Relaxed structures: Cmc21 Al4CO4(010) on Ibam SiSe2(010)

2 cells of Al4CO4(010) on 3 of SiSe2(010), with [100] along [001]; the film is strained by +2.1% and −0.7% in the plane and −0.8% along its normal. The learned potential PET-MAD placed the film on the substrate, for up to three pairs of terminations. DFT then relaxed up to 6 Å on each side of the interface, with the rest of the substrate held and the rest of the film rigid, and the same atoms of each slab alone.

The interface (80 Al, 20 C, 80 O, 48 Se and 24 Si atoms), relaxed in r2SCAN+rVV10:
252
Lattice="5.8508 0 0 0 18.0232 0 0 0 53.76" pbc="T T F"
Se 2.925 1.771 6.763
Se 5.848 4.267 6.773
Se 2.925 7.778 6.763
Se 5.848 10.275 6.773
Se 2.925 13.786 6.763
Se 5.848 16.282 6.773
Si 1.46 3.014 7.989
Si 4.387 3.014 7.992
Si 1.46 9.021 7.989
Si 4.387 9.022 7.992
Si 1.46 15.029 7.989
Si 4.387 15.03 7.992
Se 0 1.739 9.193
Se 2.922 4.278 9.202
Se 0 7.747 9.193
Se 2.922 10.286 9.202
Se 0 13.755 9.193
Se 2.922 16.293 9.202
Se 2.925 1.283 11.656
Se 0 4.725 11.656
Se 2.925 7.29 11.656
Se 0 10.733 11.656
Se 2.925 13.298 11.656
Se 0 16.741 11.656
Si 1.463 0 12.852
Si 4.388 0 12.852
Si 1.463 6.008 12.852
Si 4.388 6.008 12.852
Si 1.463 12.015 12.852
Si 4.388 12.015 12.852
Se 0 1.283 14.048
Se 2.925 4.725 14.048
Se 0 7.29 14.048
Se 2.925 10.733 14.048
Se 0 13.298 14.048
Se 2.925 16.741 14.048
Se 2.925 1.721 16.477
Se 0 4.287 16.477
Se 2.925 7.729 16.477
Se 0 10.294 16.477
Se 2.925 13.737 16.477
Se 0 16.302 16.477
Si 1.463 3.004 17.673
Si 4.388 3.004 17.673
Si 1.463 9.012 17.673
Si 4.388 9.012 17.673
Si 1.463 15.019 17.673
Si 4.388 15.019 17.673
Se 0 1.721 18.869
Se 2.925 4.287 18.869
Se 0 7.729 18.869
Se 2.925 10.294 18.869
Se 0 13.737 18.869
Se 2.925 16.302 18.869
Se 5.528 16.829 21.092
Se 2.61 1.347 21.169
Se 0.733 4.638 21.637
Se 1.65 11.695 21.944
Se 3.705 7.065 21.963
Si 4.054 0.035 22.336
Si 1.135 0.051 22.326
Se 4.574 13.984 22.897
Si 2.236 5.67 23.017
Si 5.162 5.705 23.072
Se 5.513 1.323 23.502
Si 0.166 12.349 23.526
Si 3.136 12.345 23.531
Se 2.572 16.759 23.512
Se 3.695 4.288 24.111
Se 4.58 10.692 24.116
Se 0.81 6.675 24.486
Se 1.65 13.194 25.131
O 1.776 1.088 25.74
O 1.698 9.969 25.666
C 4.614 8.066 26.335
C 4.688 17.058 26.297
Al 0.408 0.041 26.491
Al 3.108 0.031 26.5
Al 3.028 9.05 26.536
Al 0.353 9.062 26.535
Al 1.705 11.357 27.032
Al 1.759 2.238 27.193
O 1.754 17.148 27.311
O 1.688 8.174 27.4
O 0.172 10.613 27.497
O 3.227 10.596 27.513
O 0.219 1.522 27.581
O 3.282 1.509 27.606
Al 4.639 6.752 27.621
Al 4.668 15.767 27.613
O 1.737 3.714 28.179
O 1.725 12.697 28.257
O 0.207 6.064 28.467
O 3.228 6.065 28.468
Al 4.631 10.855 28.523
O 0.231 15.072 28.457
O 3.246 15.071 28.451
Al 4.68 1.814 28.577
Al 1.739 16.095 28.711
Al 1.718 7.082 28.75
Al 0.403 4.44 29.237
Al 3.064 4.438 29.24
Al 0.404 13.446 29.259
Al 3.052 13.447 29.255
O 4.67 0.391 29.649
C 4.662 3.452 29.601
O 4.655 9.423 29.623
C 4.651 12.468 29.601
O 1.732 4.887 30.443
C 1.731 7.88 30.523
O 1.73 13.913 30.466
C 1.739 16.89 30.498
Al 0.139 8.903 30.773
Al 3.325 8.9 30.775
Al 0.149 17.902 30.784
Al 3.328 17.906 30.778
Al 4.659 2.511 31.305
Al 4.658 11.526 31.296
O 0.294 1.483 31.602
O 3.171 1.484 31.601
O 0.294 10.495 31.602
O 3.171 10.495 31.601
Al 1.735 6.293 31.677
O 4.66 8.08 31.654
Al 1.735 15.304 31.677
O 4.66 17.092 31.654
Al 1.733 1.784 32.652
O 4.661 3.575 32.676
O 0.297 5.99 32.729
O 3.172 5.987 32.73
Al 1.733 10.796 32.652
O 4.661 12.587 32.676
O 0.297 15.001 32.729
O 3.172 14.999 32.73
Al 4.659 7.003 33.025
Al 4.659 16.015 33.025
Al 0.139 4.388 33.564
Al 3.332 4.385 33.565
Al 0.139 13.4 33.564
Al 3.332 13.397 33.565
O 1.734 0.365 33.784
C 1.734 3.372 33.798
O 1.734 9.377 33.784
C 1.734 12.383 33.798
C 4.659 7.88 34.747
C 4.659 16.891 34.747
O 4.66 4.872 34.761
O 4.66 13.884 34.761
Al 0.406 8.893 34.981
Al 3.063 8.894 34.981
Al 0.406 17.905 34.981
Al 3.063 17.905 34.981
Al 1.733 2.498 35.52
Al 1.733 11.51 35.52
O 0.246 1.484 35.816
O 3.22 1.483 35.818
O 0.246 10.495 35.816
O 3.22 10.495 35.818
Al 4.66 6.293 35.892
O 1.735 8.08 35.87
Al 4.66 15.304 35.892
O 1.735 17.092 35.87
Al 4.658 1.784 36.867
O 1.735 3.575 36.891
O 0.247 5.987 36.945
O 3.222 5.99 36.944
Al 4.658 10.796 36.867
O 1.735 12.587 36.891
O 0.247 14.999 36.945
O 3.222 15.001 36.944
Al 1.733 7.003 37.24
Al 1.733 16.015 37.24
Al 0.406 4.385 37.781
Al 3.064 4.388 37.779
Al 0.406 13.397 37.781
Al 3.064 13.4 37.779
O 4.66 0.365 37.999
C 4.66 3.372 38.013
O 4.66 9.377 37.999
C 4.66 12.383 38.013
O 1.735 4.872 38.976
C 1.734 7.88 38.963
O 1.735 13.884 38.976
C 1.734 16.891 38.963
Al 0.138 8.894 39.196
Al 3.332 8.893 39.196
Al 0.138 17.905 39.196
Al 3.332 17.905 39.196
Al 4.659 2.498 39.735
Al 4.659 11.51 39.735
O 0.294 1.483 40.033
O 3.171 1.484 40.031
O 0.294 10.495 40.033
O 3.171 10.495 40.031
Al 1.735 6.293 40.107
O 4.66 8.08 40.085
Al 1.735 15.304 40.107
O 4.66 17.092 40.085
Al 1.733 1.784 41.083
O 4.661 3.575 41.106
Al 1.733 10.796 41.083
O 4.661 12.587 41.106
O 0.297 5.99 41.16
O 3.172 5.987 41.16
O 0.297 15.001 41.16
O 3.172 14.999 41.16
Al 4.659 7.003 41.456
Al 4.659 16.015 41.456
Al 0.148 4.386 41.976
Al 3.323 4.384 41.978
Al 0.148 13.397 41.976
Al 3.323 13.396 41.978
C 1.734 3.372 42.248
C 1.734 12.384 42.248
O 1.734 0.396 42.324
O 1.734 9.408 42.324
O 4.661 4.897 43.113
C 4.659 7.971 43.149
O 4.661 13.908 43.113
C 4.659 16.983 43.149
Al 0.399 8.969 43.521
Al 3.069 8.968 43.523
Al 0.399 17.981 43.521
Al 3.069 17.98 43.523
Al 1.732 2.595 44.036
Al 1.732 11.606 44.036
Al 4.659 6.333 44.175
Al 4.659 15.344 44.175
O 0.21 1.586 44.295
O 3.255 1.587 44.294
O 0.21 10.597 44.295
O 3.255 10.598 44.294
O 1.733 8.254 44.587
O 1.733 17.265 44.587
O 3.26 6.046 45.15
O 3.26 15.057 45.15
Al 4.658 2.281 45.172
O 0.205 6.044 45.151
Al 4.658 11.293 45.172
O 0.205 15.056 45.151
O 1.732 3.63 45.442
O 1.732 12.642 45.442
Al 1.732 6.767 45.562
Al 1.732 15.778 45.562
Al 0.382 4.556 46.248
Al 3.084 4.556 46.245
Al 0.382 13.568 46.248
Al 3.084 13.568 46.245
C 4.657 3.578 46.472
C 4.657 12.59 46.472
O 1.733 5.585 47.013
O 1.733 14.596 47.013

The strained slab of Cmc21 Al4CO4(010) alone (80 Al, 20 C and 80 O atoms), relaxed in r2SCAN+rVV10:
180
Lattice="5.8508 0 0 0 18.0232 0 0 0 34.56" pbc="T T F"
O 1.739 1.087 6.64
O 1.739 10.099 6.639
C 4.665 8.092 7.18
C 4.665 17.104 7.18
Al 0.391 0.059 7.404
Al 3.087 0.059 7.404
Al 0.391 9.071 7.404
Al 3.087 9.07 7.404
Al 1.739 2.251 8.089
Al 1.739 11.262 8.089
O 1.739 8.162 8.228
O 1.739 17.174 8.228
O 0.209 1.541 8.5
O 3.268 1.541 8.501
Al 4.665 6.798 8.485
O 0.209 10.553 8.5
O 3.268 10.552 8.5
Al 4.665 15.809 8.485
O 1.739 3.738 9.065
O 1.739 12.749 9.065
O 0.223 6.089 9.345
O 3.256 6.089 9.345
O 0.223 15.1 9.345
O 3.256 15.1 9.345
Al 4.665 1.83 9.48
Al 4.665 10.841 9.48
Al 1.739 7.102 9.614
Al 1.739 16.114 9.614
Al 0.406 4.464 10.126
Al 3.072 4.464 10.126
Al 0.406 13.476 10.126
Al 3.072 13.476 10.126
C 4.665 3.472 10.502
C 4.665 12.483 10.502
O 4.665 0.403 10.551
O 4.665 9.415 10.551
O 1.739 4.902 11.332
O 1.739 13.914 11.332
C 1.74 7.881 11.407
C 1.74 16.892 11.407
Al 0.149 8.896 11.681
Al 3.33 8.896 11.681
Al 0.149 17.908 11.681
Al 3.33 17.908 11.681
Al 4.664 2.517 12.2
Al 4.664 11.528 12.2
O 0.299 1.484 12.501
O 3.176 1.485 12.499
O 0.299 10.496 12.501
O 3.176 10.497 12.499
Al 1.74 6.294 12.576
O 4.665 8.081 12.553
Al 1.74 15.306 12.576
O 4.665 17.093 12.553
Al 1.738 1.785 13.551
O 4.666 3.576 13.575
O 0.302 5.991 13.628
O 3.177 5.989 13.629
Al 1.738 10.797 13.551
O 4.666 12.588 13.575
O 0.302 15.003 13.628
O 3.177 15 13.629
Al 4.664 7.004 13.924
Al 4.664 16.016 13.924
Al 0.144 4.389 14.463
Al 3.337 4.387 14.464
Al 0.144 13.401 14.463
Al 3.337 13.398 14.464
O 1.739 0.366 14.683
C 1.739 3.373 14.697
O 1.739 9.378 14.683
C 1.739 12.385 14.697
C 4.665 7.881 15.646
C 4.665 16.893 15.646
O 4.665 4.873 15.66
O 4.665 13.885 15.66
Al 0.411 8.894 15.88
Al 3.068 8.895 15.88
Al 0.411 17.906 15.88
Al 3.068 17.907 15.88
Al 1.738 2.499 16.419
Al 1.738 11.511 16.419
O 0.251 1.485 16.715
O 3.225 1.484 16.717
O 0.251 10.497 16.715
O 3.225 10.496 16.717
Al 4.665 6.294 16.791
O 1.74 8.081 16.769
Al 4.665 15.306 16.791
O 1.74 17.093 16.769
Al 4.663 1.785 17.767
O 1.741 3.576 17.79
O 0.252 5.989 17.844
O 3.227 5.991 17.843
Al 4.663 10.797 17.767
O 1.741 12.588 17.79
O 0.252 15 17.844
O 3.227 15.003 17.843
Al 1.738 7.004 18.139
Al 1.738 16.016 18.139
Al 0.411 4.387 18.68
Al 3.069 4.389 18.678
Al 0.411 13.398 18.68
Al 3.069 13.401 18.678
O 4.665 0.366 18.898
C 4.665 3.373 18.912
O 4.665 9.378 18.898
C 4.665 12.385 18.912
O 1.74 4.873 19.875
C 1.739 7.881 19.862
O 1.74 13.885 19.875
C 1.739 16.893 19.862
Al 0.143 8.895 20.096
Al 3.337 8.894 20.095
Al 0.143 17.907 20.096
Al 3.337 17.906 20.095
Al 4.664 2.499 20.634
Al 4.664 11.511 20.634
O 0.299 1.484 20.932
O 3.176 1.485 20.93
O 0.299 10.496 20.932
O 3.176 10.497 20.93
Al 1.74 6.294 21.006
O 4.665 8.081 20.984
Al 1.74 15.306 21.006
O 4.665 17.093 20.984
Al 1.738 1.785 21.982
O 4.666 3.576 22.005
Al 1.738 10.797 21.982
O 4.666 12.588 22.005
O 0.302 5.991 22.059
O 3.177 5.989 22.059
O 0.302 15.003 22.059
O 3.177 15 22.059
Al 4.664 7.004 22.355
Al 4.664 16.016 22.355
Al 0.153 4.387 22.875
Al 3.328 4.385 22.877
Al 0.153 13.399 22.875
Al 3.328 13.397 22.877
C 1.739 3.373 23.147
C 1.739 12.385 23.147
O 1.739 0.398 23.223
O 1.739 9.409 23.223
O 4.666 4.898 24.012
C 4.664 7.972 24.048
O 4.666 13.91 24.012
C 4.664 16.984 24.048
Al 0.404 8.97 24.42
Al 3.074 8.97 24.422
Al 0.404 17.982 24.42
Al 3.074 17.981 24.422
Al 1.738 2.596 24.935
Al 1.738 11.607 24.935
Al 4.664 6.334 25.075
Al 4.664 15.345 25.075
O 0.215 1.587 25.194
O 3.26 1.588 25.193
O 0.215 10.599 25.194
O 3.26 10.6 25.193
O 1.738 8.255 25.486
O 1.738 17.267 25.486
O 0.21 6.045 26.05
O 3.265 6.047 26.049
O 0.21 15.057 26.05
O 3.265 15.059 26.049
Al 4.663 2.282 26.071
Al 4.663 11.294 26.071
O 1.737 3.631 26.341
O 1.737 12.643 26.341
Al 1.738 6.768 26.461
Al 1.738 15.78 26.461
Al 0.387 4.557 27.147
Al 3.089 4.558 27.144
Al 0.387 13.569 27.147
Al 3.089 13.569 27.144
C 4.662 3.579 27.372
C 4.662 12.591 27.372
O 1.738 5.586 27.912
O 1.738 14.598 27.912
